Relaxed surfaces of YPS (Pnma)

Miller indices refer to the conventional cell with roughly a = 5.4 Å, b = 5.3 Å, c = 16.7 Å. A slab's termination, or an adsorbate's site, needn't be the most stable one. Unless it was free, the lattice is the bulk crystal's, which may come from another functional.

A (100) slab with NH3 added as an adsorbate (H3NP16S16Y16), relaxed in r2SCAN with the first 34 atoms held:
52
Lattice="5.3359 0 0 0 16.7429 0 0 0 25.5646" pbc="T T F"
P 0.226 8.408 6.498
P 2.442 8.408 6.498
S 4.002 2.988 7.294
S 1.334 5.231 7.377
S 1.334 13.723 7.372
Y 4.002 5.979 7.452
S 4.002 11.526 7.545
Y 1.334 10.806 7.567
Y 1.334 2.618 7.666
Y 4.002 14.153 7.798
P 2.872 8.334 8.663
P 5.132 8.334 8.663
P 0.216 16.683 9.017
P 2.452 16.683 9.017
Y 1.334 6.09 10.049
Y 4.002 2.449 10.138
S 4.002 5.28 10.113
S 1.334 3.173 10.192
Y 4.002 10.655 10.192
S 1.334 11.457 10.224
S 4.002 13.568 10.336
Y 1.334 14.294 10.269
P 2.876 0.035 11.214
P 5.127 0.035 11.214
P 0.208 8.406 11.85
P 2.459 8.406 11.85
S 1.334 5.197 12.729
S 4.002 3.086 12.84
Y 4.002 5.923 12.795
Y 1.334 2.283 12.872
Y 1.334 10.821 12.927
S 4.002 11.545 12.872
S 1.334 13.651 12.951
Y 4.002 14.461 13.015
P 2.882 8.291 14.053
P 5.119 8.29 14.057
P 0.206 16.712 14.395
P 2.46 16.712 14.395
Y 1.332 5.78 15.257
Y 4.016 10.954 15.444
Y 4.001 2.433 15.504
S 1.332 3.16 15.522
Y 1.332 14.351 15.611
S 4 13.609 15.698
S 4 5.398 15.779
S 1.333 11.378 15.769
P 2.896 0.047 16.572
P 5.106 0.046 16.572
H 3.886 8.295 16.971
N 3.716 9.251 17.282
H 2.721 9.333 17.469
H 4.204 9.376 18.161

A (100) slab with NH3 added as an adsorbate (H3NP16S16Y16), relaxed in r2SCAN with the first 34 atoms held:
52
Lattice="5.3359 0 0 0 16.7429 0 0 0 25.5646" pbc="T T F"
P 0.226 8.408 6.498
P 2.442 8.408 6.498
S 4.002 2.988 7.294
S 1.334 5.231 7.377
S 1.334 13.723 7.372
Y 4.002 5.979 7.452
S 4.002 11.526 7.545
Y 1.334 10.806 7.567
Y 1.334 2.618 7.666
Y 4.002 14.153 7.798
P 2.872 8.334 8.663
P 5.132 8.334 8.663
P 0.216 16.683 9.017
P 2.452 16.683 9.017
Y 1.334 6.09 10.049
Y 4.002 2.449 10.138
S 4.002 5.28 10.113
S 1.334 3.173 10.192
Y 4.002 10.655 10.192
S 1.334 11.457 10.224
S 4.002 13.568 10.336
Y 1.334 14.294 10.269
P 2.876 0.035 11.214
P 5.127 0.035 11.214
P 0.208 8.406 11.85
P 2.459 8.406 11.85
S 1.334 5.197 12.729
S 4.002 3.086 12.84
Y 4.002 5.923 12.795
Y 1.334 2.283 12.872
Y 1.334 10.821 12.927
S 4.002 11.545 12.872
S 1.334 13.651 12.951
Y 4.002 14.461 13.015
P 2.886 8.307 14.058
P 5.12 8.307 14.059
P 2.877 0.079 14.432
P 5.128 0.078 14.432
Y 1.334 5.841 15.257
Y 4.002 11.002 15.389
Y 4.002 2.508 15.513
S 1.334 3.216 15.525
S 4.002 5.395 15.717
S 4.002 13.622 15.7
Y 1.334 14.412 15.685
S 1.334 11.295 15.79
P 0.227 0.136 16.607
P 2.438 0.138 16.607
N 1.338 13.859 18.097
H 1.346 12.861 18.27
H 0.516 14.27 18.522
H 2.157 14.282 18.516
